Relaxed structures from a DFT study of an O vacancy near the interface of monoclinic HfO2(001) on amorphous SiO2

They can include metastable forms and reference structures, such as a clean host or a free molecule. Learned potentials proposed many of the starting structures, and made any amorphous part.

A periodic cell (Hf50O177Si39), relaxed in r2SCAN:
266
Lattice="11.4649 0 0 0.1224 11.5557 0 0 0 26.6217" pbc="T T T"
O 10.444 1.852 0.121
O 0.476 4.092 0.067
O 2.874 8.646 0.115
O 7.898 8.835 0.102
O 3.401 11.322 0.091
O 1.155 6.739 0.19
O 6.138 4.156 0.321
O 2.739 2.303 0.53
O 9.561 5.32 0.482
O 0.566 9.308 0.526
O 7.418 0.236 0.658
O 5.449 6.991 0.75
Hf 5.639 11.399 0.703
Hf 3.539 6.773 0.932
Hf 9.967 9.014 0.967
Hf 0.74 2.232 1.232
Hf 7.743 4.478 1.264
Hf 9.096 0.778 1.419
Hf 4.705 3.19 1.407
Hf 0.102 5.591 1.575
Hf 2.383 10.099 1.565
Hf 6.804 7.978 1.679
O 1.159 0.311 1.783
O 8.281 2.673 1.829
O 3.586 4.9 1.754
O 5.816 9.703 1.879
O 10.597 7.348 1.989
O 5.452 1.442 2.381
O 10.109 10.679 2.409
O 7.725 6.155 2.48
O 0.888 3.771 2.553
O 3.268 8.339 2.577
O 8.591 8.663 2.717
O 10.786 1.743 2.752
O 6.269 4.01 2.846
O 1.636 6.264 2.824
O 3.847 10.968 2.766
O 3.526 2.853 3.246
O 10.29 5.104 3.212
O 8.135 0.555 3.315
O 1.237 9.734 3.292
O 5.872 7.569 3.505
Hf 0.192 0 3.665
Hf 7.125 2.285 3.708
Hf 2.593 4.614 3.702
Hf 9.468 6.961 3.707
Hf 4.815 9.337 3.746
Hf 3.958 1.046 4.038
Hf 1.759 7.92 4.134
Hf 8.653 10.287 4.105
Hf 10.837 3.351 4.161
Hf 6.299 5.677 4.186
O 1.92 0.789 4.408
O 6.635 10.037 4.437
O 8.836 3.045 4.511
O 4.301 5.373 4.486
O 11.207 7.544 4.556
O 5.85 1.299 5.047
O 1.295 3.623 5.115
O 8.209 5.915 5.128
O 10.538 10.537 5.056
O 3.637 8.231 5.164
O 11.131 1.462 5.339
O 4.346 10.714 5.331
O 6.587 3.765 5.418
O 2.048 6.062 5.428
O 8.929 8.37 5.366
O 3.584 2.03 5.927
O 1.348 8.943 5.932
O 10.485 4.372 5.971
O 8.269 11.255 5.957
O 5.943 6.552 6.07
Hf 1.575 1.729 6.293
Hf 10.836 8.597 6.337
Hf 6.259 10.944 6.289
Hf 8.466 4.042 6.37
Hf 3.915 6.326 6.389
Hf 9.895 0.407 6.715
Hf 5.304 2.735 6.742
Hf 3.097 9.633 6.738
Hf 0.767 5.039 6.804
Hf 7.693 7.316 6.79
O 6.662 9.068 7.047
O 2.111 11.419 7.02
O 8.938 2.215 7.119
O 4.36 4.52 7.179
O 11.312 6.835 7.235
O 6.202 1.03 7.657
O 1.653 3.332 7.741
O 10.874 10.252 7.651
O 8.572 5.627 7.793
O 3.992 7.926 7.764
O 0.091 1.283 7.943
O 4.769 10.509 7.894
O 9.342 8.166 8.014
O 7.008 3.612 8.053
O 2.434 5.887 8.074
O 8.868 0.099 8.546
O 2.027 9.283 8.526
O 4.281 2.423 8.576
O 11.15 4.691 8.636
O 6.665 7.003 8.71
Hf 7.919 1.869 8.928
Hf 5.644 8.77 8.901
Hf 1.1 11.105 8.866
Hf 3.313 4.186 9.025
Hf 10.219 6.486 9.065
Hf 4.713 0.575 9.274
Hf 9.402 9.811 9.324
Hf 0.16 2.879 9.399
Hf 7.084 5.185 9.496
Hf 2.482 7.518 9.463
O 2.715 0.268 9.631
O 7.389 9.574 9.588
O 9.625 2.496 9.851
O 5.085 4.838 9.938
O 0.509 7.076 9.927
O 6.598 0.836 10.235
O 11.299 10.069 10.205
O 2.026 3.146 10.358
O 4.417 7.692 10.399
O 5.111 10.192 10.424
O 0.468 0.956 10.515
O 8.96 5.397 10.454
O 7.355 3.285 10.639
O 2.816 5.56 10.712
O 9.658 7.928 10.71
O 4.351 1.551 11.117
O 2.093 8.761 11.123
O 8.996 10.859 11.121
O 11.253 3.838 11.288
Hf 2.332 1.186 11.528
Hf 7.031 10.427 11.467
O 6.698 6.069 11.579
Hf 9.237 3.611 11.655
Hf 4.688 5.862 11.718
Hf 0.135 8.212 11.714
Hf 10.801 11.436 11.791
Hf 6.135 2.166 11.853
Hf 3.864 9.391 11.851
Hf 1.584 4.519 12.155
O 7.388 8.688 12.195
Hf 8.438 7.059 12.291
O 2.973 11.062 12.284
O 9.675 1.578 12.625
O 5.031 3.765 12.643
O 1.449 6.844 12.661
O 7.221 0.54 12.768
O 11.009 9.784 12.768
O 2.622 2.8 12.913
O 5.397 10.408 12.937
O 4.001 7.678 13.028
O 0.703 0.71 13.097
O 10.49 7.019 13.061
O 7.676 2.903 13.206
O 9.194 4.999 13.154
O 3.265 5.377 13.374
Si 8.335 1.47 13.532
O 0.334 4.699 13.649
O 4.935 1.44 13.703
Si 4.062 2.941 13.724
Si 2.704 6.889 13.679
Si 10.514 5.598 13.93
Si 5.265 11.399 14.198
O 1.62 9.96 14.302
O 8.337 7.473 14.35
Si 0.979 11.471 14.477
O 8.531 0.937 15.052
O 2.256 7.56 15.099
O 6.556 11.02 15.105
O 3.953 3.246 15.246
O 4.106 10.948 15.185
O 11.001 11.285 15.251
O 10.328 5.585 15.54
O 1.794 0.648 15.578
Si 1.601 8.957 15.578
Si 8.316 7.997 15.819
O 8.848 9.839 15.857
Si 7.873 11.345 15.889
O 11.477 8.846 16.011
Si 2.727 4.093 16.16
Si 10.526 10.124 16.251
Si 3.027 11.273 16.329
O 3.8 5.427 16.437
O 6.847 8.005 16.423
O 2.38 9.808 16.736
O 9.312 7.398 16.954
Si 10.376 6.126 17.056
O 7.472 0.262 17.391
O 3.528 0.541 17.545
O 0.375 6.659 17.489
O 3.032 3.229 17.604
O 4.577 7.682 17.632
Si 4.046 6.133 17.824
Si 6.08 8.209 17.836
O 10.401 10.587 17.765
O 6.245 9.766 18.128
O 9.993 5.039 18.238
Si 2.969 1.854 18.368
O 5.171 5.391 18.749
O 2.709 6.187 18.714
Si 7.02 11.03 18.731
O 1.45 1.413 18.767
Si 1.199 6.628 18.891
O 6.742 7.438 19.1
Si 10.011 10.813 19.334
O 1.197 8.108 19.496
O 8.401 10.75 19.539
O 5.763 0.138 19.627
O 3.907 1.986 19.687
Si 10.691 4.616 19.687
O 10.533 0.662 19.773
O 11.242 3.111 19.799
Si 6.099 6.137 19.828
Si 0.368 1.623 19.941
O 0.461 5.625 19.91
O 10.656 9.628 20.206
O 7.291 5.179 20.295
O 1.739 10.404 20.498
Si 4.778 0.987 20.593
Si 0.702 9.162 20.569
O 9.721 4.795 20.962
O 5.235 6.57 21.15
O 1.149 1.253 21.348
O 3.668 0.176 21.504
O 5.894 1.719 21.493
Si 8.259 4.969 21.568
Si 2.179 11.471 21.646
O 5.145 4.088 22.037
O 0.685 8.588 22.083
O 7.723 3.61 22.312
Si 6.235 2.964 22.435
Si 4.929 5.641 22.436
O 8.217 6.268 22.565
O 3.468 5.791 23.061
O 1.742 10.767 23.078
Si 0.81 9.447 23.445
O 5.926 5.944 23.677
O 6.032 2.389 23.941
Si 7.337 6.664 23.888
O 10.807 9.865 23.964
O 7.061 8.214 24.218
O 10.072 0.727 24.345
O 11.184 3.004 24.427
O 1.699 4.644 24.402
Si 3.206 5.17 24.544
O 8.272 10.41 24.501
O 3.476 1.447 24.606
O 1.378 8.488 24.613
O 10.7 5.528 24.745
Si 9.794 10.779 24.81
Si 4.771 2.419 24.924
O 4.157 3.903 24.928
Si 0.299 4.37 25.074
Si 11.039 1.633 25.22
O 8.111 6.048 25.179
Si 7.241 9.43 25.29
O 1.074 1.086 25.69
O 3.443 6.238 25.68
Si 9.627 6.231 25.727
O 5.915 10.226 25.715
Si 2.71 1.099 25.994
O 10.095 7.737 25.984
Si 1.376 8.232 26.202
O 5.17 1.825 26.4
O 9.952 10.772 26.432

A periodic cell (Hf50O177Si39, charge -1, net moment 1 μB), relaxed in r2SCAN:
266
Lattice="11.4649 0 0 0.1224 11.5557 0 0 0 26.6217" pbc="T T T"
O 10.487 1.829 0.111
O 0.516 4.072 0.059
O 2.893 8.632 0.098
O 7.934 8.828 0.112
O 3.447 11.31 0.088
O 1.188 6.717 0.202
O 6.16 4.148 0.301
O 2.776 2.287 0.513
O 9.615 5.289 0.511
O 0.592 9.292 0.51
O 7.451 0.241 0.631
Hf 5.676 11.396 0.698
O 5.475 6.993 0.753
Hf 3.564 6.765 0.943
Hf 9.999 8.998 0.975
Hf 0.778 2.218 1.227
Hf 7.763 4.472 1.252
Hf 9.129 0.765 1.41
Hf 4.733 3.177 1.383
Hf 0.139 5.571 1.584
Hf 2.417 10.084 1.558
O 3.621 4.886 1.744
Hf 6.835 7.971 1.686
O 1.198 0.297 1.775
O 8.316 2.668 1.81
O 5.864 9.71 1.886
O 10.639 7.337 1.996
O 5.482 1.431 2.354
O 10.143 10.668 2.405
O 0.926 3.756 2.545
O 7.759 6.147 2.472
O 3.306 8.333 2.569
O 10.824 1.73 2.744
O 8.628 8.65 2.723
O 6.303 4.002 2.826
O 1.683 6.253 2.824
O 3.876 10.953 2.768
O 3.562 2.842 3.229
O 10.34 5.099 3.227
O 8.159 0.542 3.293
O 1.268 9.721 3.279
O 5.902 7.564 3.501
Hf 7.166 2.284 3.695
Hf 2.637 4.605 3.704
Hf 9.511 6.955 3.718
Hf 0.353 11.546 3.663
Hf 4.854 9.335 3.752
Hf 3.994 1.041 4.031
Hf 1.797 7.913 4.14
Hf 8.691 10.282 4.107
Hf 10.883 3.339 4.163
Hf 6.338 5.67 4.183
O 1.959 0.774 4.403
O 8.878 3.031 4.498
O 4.342 5.37 4.478
O 6.676 10.014 4.45
O 11.25 7.538 4.561
O 5.889 1.297 5.028
O 10.576 10.534 5.049
O 1.339 3.62 5.102
O 8.248 5.91 5.119
O 3.677 8.23 5.164
O 11.176 1.454 5.336
O 4.396 10.71 5.343
O 6.628 3.764 5.387
O 2.092 6.063 5.426
O 8.976 8.368 5.375
O 3.622 2.029 5.904
O 1.392 8.946 5.928
O 8.307 11.266 5.935
O 10.53 4.362 5.967
O 5.985 6.565 6.059
Hf 1.618 1.718 6.294
Hf 6.305 10.933 6.302
Hf 8.507 4.037 6.359
Hf 3.956 6.333 6.396
Hf 10.88 8.593 6.354
Hf 9.936 0.394 6.719
Hf 5.348 2.728 6.723
Hf 0.809 5.041 6.806
Hf 7.733 7.319 6.802
Hf 3.141 9.628 6.756
O 2.168 11.42 7.029
O 8.986 2.206 7.108
O 6.739 9.092 7.089
O 4.407 4.516 7.151
O 11.359 6.837 7.24
O 6.244 1.025 7.646
O 10.919 10.248 7.646
O 1.693 3.326 7.716
O 8.615 5.626 7.77
O 4.043 7.928 7.774
O 0.136 1.269 7.942
O 4.816 10.495 7.926
O 7.049 3.607 7.999
O 9.387 8.162 8.034
O 2.488 5.888 8.068
O 8.877 0.065 8.527
O 4.319 2.413 8.539
O 2.057 9.277 8.523
O 11.204 4.692 8.629
O 6.704 7.005 8.692
Hf 7.95 1.857 8.909
Hf 1.135 11.097 8.881
Hf 3.376 4.19 9.008
Hf 5.703 8.78 8.953
Hf 10.273 6.492 9.093
Hf 4.75 0.579 9.289
Hf 0.213 2.877 9.384
Hf 9.431 9.803 9.363
Hf 7.143 5.18 9.463
Hf 2.544 7.534 9.492
O 2.752 0.242 9.649
O 7.435 9.518 9.697
O 9.682 2.452 9.819
O 5.138 4.852 9.904
O 0.579 7.068 9.942
O 6.637 0.82 10.236
O 11.327 10.092 10.203
O 2.082 3.156 10.314
O 9.009 5.361 10.394
O 4.487 7.707 10.41
O 0.514 0.97 10.533
O 7.382 3.269 10.54
O 5.176 10.209 10.503
O 2.887 5.577 10.692
O 9.742 7.896 10.737
O 4.367 1.601 11.063
O 2.17 8.791 11.137
O 9.033 10.889 11.128
O 11.315 3.838 11.266
Hf 2.371 1.185 11.533
O 6.759 6.074 11.55
Hf 9.263 3.57 11.601
Hf 7.106 10.433 11.592
Hf 4.758 5.868 11.704
Hf 0.172 8.214 11.743
Hf 6.191 2.161 11.824
Hf 10.821 11.484 11.819
Hf 3.933 9.435 11.927
Hf 1.617 4.548 12.079
O 7.55 8.717 12.344
O 3.048 11.096 12.321
Hf 8.464 7.005 12.399
O 9.706 1.629 12.648
O 5.059 3.821 12.576
O 1.515 6.851 12.628
O 11.05 9.795 12.736
O 7.29 0.624 12.797
O 2.616 2.846 12.864
O 7.701 2.999 13.042
O 4.068 7.665 13.024
O 0.727 0.643 13.138
O 9.375 4.925 13.069
O 5.516 10.466 13.07
O 10.542 7.031 13.179
O 3.315 5.365 13.377
O 4.865 1.519 13.58
Si 8.368 1.612 13.619
Si 4.073 2.994 13.617
O 0.498 4.726 13.671
Si 2.763 6.879 13.655
Si 10.61 5.538 13.939
O 1.643 9.851 14.299
Si 5.327 11.551 14.288
O 8.182 6.969 14.385
Si 0.898 11.324 14.492
O 2.348 7.47 15.109
O 4.059 10.994 15.092
O 8.5 1.448 15.182
O 3.905 3.264 15.164
O 10.9 11.057 15.167
O 6.365 0.181 15.335
O 10.396 5.314 15.528
O 1.666 0.514 15.638
Si 1.665 8.866 15.599
O 9.04 9.165 15.601
Si 8.334 7.704 15.801
O 0.134 8.695 16.079
Si 10.411 9.831 16.122
Si 6.986 1.575 16.162
Si 3.043 4.097 16.257
Si 3.018 11.211 16.284
O 6.864 7.817 16.443
O 3.94 5.43 16.532
O 2.499 9.715 16.719
O 9.205 6.964 16.99
Si 10.348 5.826 17.055
O 3.502 0.52 17.492
O 0.364 6.374 17.454
O 7.315 0.771 17.631
O 2.949 3.18 17.591
O 4.575 7.813 17.594
O 10.247 10.329 17.642
Si 6.106 8.357 17.748
O 6.277 9.937 17.787
Si 4.103 6.29 17.882
O 10.038 4.735 18.253
Si 2.928 1.768 18.358
Si 6.956 11.159 18.609
O 1.406 1.392 18.744
O 2.712 6.266 18.67
O 5.21 5.589 18.835
Si 1.148 6.478 18.864
O 6.654 7.739 19.166
Si 9.893 10.673 19.175
O 8.299 10.684 19.42
O 0.944 7.926 19.492
O 10.495 0.506 19.567
O 3.876 1.912 19.653
Si 10.71 4.439 19.724
O 5.781 11.478 19.692
Si 0.286 1.448 19.906
O 0.571 5.353 19.86
Si 6.147 6.383 19.882
O 11.141 2.923 19.972
O 10.536 9.57 20.18
O 7.379 5.446 20.288
Si 0.548 9.041 20.545
O 1.691 10.198 20.467
Si 4.725 0.88 20.568
O 9.758 4.812 20.974
O 5.288 6.699 21.242
O 1.044 1.031 21.304
O 5.799 1.705 21.448
O 3.59 0.085 21.465
Si 8.285 5.013 21.546
Si 2.125 11.293 21.594
O 5.132 4.141 21.952
O 0.543 8.484 22.074
O 7.678 3.614 22.154
Si 6.191 2.976 22.333
Si 4.959 5.674 22.446
O 8.283 6.22 22.655
O 1.731 10.614 23.046
O 3.5 5.822 23.075
Si 0.765 9.334 23.429
O 5.963 5.879 23.706
O 6.026 2.433 23.863
Si 7.363 6.614 23.944
O 10.798 9.806 23.996
O 10.113 0.693 24.341
O 7.086 8.169 24.254
O 11.238 2.972 24.419
O 1.708 4.673 24.385
Si 3.223 5.175 24.543
O 8.282 10.395 24.508
O 3.506 1.427 24.585
O 1.36 8.388 24.598
O 10.695 5.484 24.752
Si 9.806 10.755 24.818
Si 4.794 2.417 24.885
O 4.151 3.889 24.914
Si 0.324 4.35 25.069
Si 11.085 1.601 25.211
O 8.114 6.011 25.26
Si 7.264 9.405 25.301
O 1.116 1.05 25.678
O 3.473 6.224 25.692
O 5.936 10.197 25.722
Si 9.652 6.198 25.756
Si 2.752 1.08 25.979
O 10.118 7.704 26
Si 1.396 8.202 26.196
O 5.211 1.82 26.358
O 9.97 10.758 26.438

A periodic cell (Hf50O177Si39), relaxed in r2SCAN:
266
Lattice="11.4649 0 0 0.1224 11.5557 0 0 0 26.6217" pbc="T T T"
O 0.542 4.075 0.047
O 10.493 1.829 0.098
O 2.876 8.637 0.08
O 7.94 8.844 0.122
O 3.45 11.313 0.089
O 1.162 6.731 0.193
O 6.136 4.16 0.294
O 2.777 2.288 0.506
O 0.587 9.309 0.502
O 7.451 0.253 0.613
O 9.663 5.285 0.552
Hf 5.677 11.404 0.685
O 5.453 7.015 0.759
Hf 3.542 6.779 0.956
Hf 9.996 9.017 0.977
Hf 0.778 2.231 1.22
Hf 7.747 4.496 1.228
Hf 9.119 0.79 1.397
Hf 4.718 3.189 1.38
Hf 2.403 10.093 1.544
Hf 0.138 5.582 1.584
Hf 6.821 7.99 1.682
O 1.189 0.312 1.773
O 8.303 2.692 1.798
O 3.605 4.895 1.751
O 5.855 9.732 1.892
O 10.635 7.356 2.004
O 5.47 1.446 2.357
O 10.127 10.693 2.394
O 0.914 3.771 2.542
O 7.748 6.165 2.458
O 3.288 8.358 2.563
O 10.812 1.748 2.74
O 8.615 8.67 2.728
O 6.293 4.025 2.815
O 1.684 6.277 2.818
O 3.852 10.966 2.778
O 3.542 2.853 3.232
O 10.339 5.121 3.244
O 8.137 0.561 3.279
O 1.242 9.735 3.269
O 5.888 7.583 3.499
Hf 0.211 0.003 3.654
Hf 7.139 2.298 3.681
Hf 2.619 4.619 3.7
Hf 9.496 6.972 3.713
Hf 4.833 9.353 3.749
Hf 3.969 1.053 4.028
Hf 1.77 7.934 4.13
Hf 8.665 10.306 4.096
Hf 10.859 3.354 4.157
Hf 6.318 5.689 4.172
O 1.933 0.785 4.411
O 8.852 3.038 4.502
O 4.32 5.395 4.473
O 6.652 10.032 4.458
O 11.227 7.56 4.567
O 5.863 1.317 5.03
O 10.546 10.552 5.045
O 1.309 3.635 5.104
O 8.22 5.929 5.115
O 3.645 8.249 5.159
O 11.148 1.468 5.344
O 6.596 3.782 5.38
O 2.059 6.078 5.417
O 8.948 8.388 5.379
O 4.37 10.725 5.352
O 3.591 2.04 5.907
O 1.36 8.973 5.923
O 8.277 11.304 5.926
O 10.495 4.377 5.967
O 5.955 6.589 6.057
Hf 1.589 1.733 6.293
Hf 8.476 4.054 6.346
Hf 10.848 8.619 6.349
Hf 6.278 10.96 6.299
Hf 3.924 6.356 6.379
Hf 9.903 0.414 6.714
Hf 5.314 2.748 6.713
Hf 3.102 9.652 6.749
Hf 0.771 5.059 6.791
Hf 7.699 7.348 6.791
O 8.97 2.236 7.136
O 4.353 4.528 7.132
O 6.715 9.127 7.107
O 2.135 11.445 7.051
O 11.308 6.851 7.235
O 10.877 10.275 7.648
O 6.205 1.047 7.655
O 1.649 3.347 7.72
O 8.573 5.651 7.769
O 4 7.954 7.77
O 4.775 10.515 7.939
O 0.094 1.285 7.964
O 7.012 3.626 7.986
O 2.439 5.917 8.043
O 9.348 8.194 8.043
O 8.815 0.075 8.521
O 4.274 2.429 8.542
O 2 9.296 8.513
O 11.152 4.703 8.634
O 6.668 7.038 8.687
Hf 7.904 1.869 8.902
Hf 1.078 11.109 8.894
Hf 3.314 4.205 8.976
Hf 5.665 8.808 8.951
Hf 10.227 6.512 9.074
Hf 4.687 0.592 9.285
Hf 0.153 2.886 9.387
Hf 7.1 5.204 9.427
Hf 9.372 9.833 9.368
Hf 2.49 7.552 9.457
O 2.693 0.246 9.685
O 7.386 9.532 9.745
O 5.092 4.906 9.837
O 9.629 2.419 9.888
O 0.521 7.11 9.919
O 6.58 0.828 10.25
O 11.245 10.13 10.215
O 2.019 3.166 10.32
O 8.961 5.37 10.401
O 4.424 7.732 10.394
O 7.32 3.286 10.518
O 5.128 10.228 10.526
O 0.451 0.99 10.573
O 2.825 5.591 10.632
O 9.682 7.913 10.741
O 4.302 1.609 11.064
O 2.105 8.843 11.115
O 8.954 10.971 11.15
O 11.241 3.855 11.273
O 6.715 6.116 11.521
Hf 2.309 1.207 11.556
Hf 9.196 3.624 11.594
Hf 4.71 5.911 11.618
Hf 7.051 10.461 11.624
Hf 0.108 8.253 11.714
Hf 6.116 2.184 11.777
Hf 3.848 9.458 11.912
Hf 10.729 11.554 11.865
Hf 1.546 4.582 12.035
O 4.992 3.848 12.422
Hf 8.411 7.028 12.386
O 7.524 8.759 12.389
O 3.024 11.137 12.371
O 1.464 6.852 12.543
O 10.986 9.839 12.711
O 7.179 0.687 12.908
O 9.603 1.659 12.876
O 2.532 2.9 12.895
O 7.572 3.101 13.025
O 3.998 7.695 13.007
O 9.35 4.936 13.092
O 5.453 10.502 13.108
O 0.704 0.661 13.165
O 10.49 7.069 13.18
O 3.287 5.367 13.273
Si 4.015 3.133 13.537
O 4.711 1.58 13.58
Si 2.706 6.858 13.578
Si 8.188 1.75 13.692
O 0.477 4.777 13.668
Si 10.586 5.577 13.944
Si 4.975 0.048 14.245
O 1.582 9.794 14.255
O 8.088 6.925 14.371
Si 0.839 11.275 14.471
O 4.183 3.603 15.031
O 10.782 11.043 15.037
O 2.252 7.352 15.05
O 3.905 10.956 15.094
O 8.031 1.831 15.317
O 6.029 0.345 15.423
O 10.386 5.367 15.541
Si 1.556 8.744 15.51
O 8.915 9.167 15.505
O 1.528 0.357 15.744
Si 8.25 7.691 15.764
O 11.461 8.612 15.886
Si 10.323 9.785 15.963
Si 6.678 1.561 16.272
Si 2.885 11.023 16.331
O 6.805 7.841 16.442
Si 4.839 3.394 16.497
O 2.394 9.503 16.681
O 4.979 4.947 16.982
O 9.121 6.986 16.972
Si 10.301 5.886 17.067
O 3.622 2.744 17.351
O 0.257 6.53 17.507
O 10.247 10.316 17.467
O 3.38 0.15 17.646
O 4.62 7.595 17.629
O 7.004 0.901 17.734
Si 6.085 8.308 17.79
O 6.275 9.912 17.842
Si 4.287 6.035 17.985
O 2.693 5.895 18.136
O 10.02 4.758 18.241
Si 3.095 1.593 18.339
O 1.52 1.71 18.655
Si 1.273 6.352 18.748
Si 6.968 11.117 18.685
Si 10.054 10.604 19.028
O 6.65 7.746 19.221
O 8.447 10.75 19.276
O 10.74 0.392 19.401
O 4.985 5.696 19.398
O 1.363 7.735 19.571
O 3.985 1.715 19.667
Si 10.731 4.415 19.693
O 0.679 5.209 19.728
Si 0.391 1.482 19.804
O 11.034 2.856 19.939
O 10.742 9.399 19.885
O 5.929 11.345 19.902
Si 6.178 6.492 20.128
O 7.437 5.524 20.361
Si 0.731 8.923 20.45
O 1.813 10.143 20.426
Si 4.811 0.783 20.69
O 9.83 4.863 20.966
O 1.175 1.019 21.169
O 5.827 1.732 21.5
O 3.659 0.01 21.565
Si 8.36 5.02 21.589
O 5.54 6.878 21.578
Si 2.177 11.252 21.568
O 5.242 4.224 21.985
O 0.555 8.476 22.007
O 7.759 3.589 22.136
Si 6.25 3.012 22.366
Si 5.056 5.716 22.602
O 8.321 6.157 22.768
O 1.684 10.615 22.999
O 3.553 5.844 23.114
Si 0.732 9.321 23.379
O 6.057 2.482 23.895
O 6.004 5.793 23.913
O 10.755 9.785 23.924
Si 7.392 6.574 24.049
O 10.132 0.681 24.32
O 1.691 4.699 24.343
O 7.114 8.141 24.286
O 11.247 2.967 24.41
O 8.27 10.4 24.495
O 3.53 1.415 24.581
Si 3.207 5.174 24.558
O 1.328 8.403 24.575
O 10.684 5.476 24.763
Si 9.803 10.746 24.79
Si 4.802 2.424 24.893
O 4.116 3.876 24.922
Si 0.327 4.348 25.06
Si 11.094 1.593 25.199
Si 7.269 9.405 25.305
O 8.126 6.003 25.386
O 1.126 1.046 25.664
O 3.444 6.209 25.718
O 5.935 10.189 25.722
Si 9.686 6.2 25.803
Si 2.759 1.081 25.972
O 10.133 7.715 26.006
Si 1.376 8.214 26.177
O 5.213 1.825 26.364
O 9.975 10.752 26.409
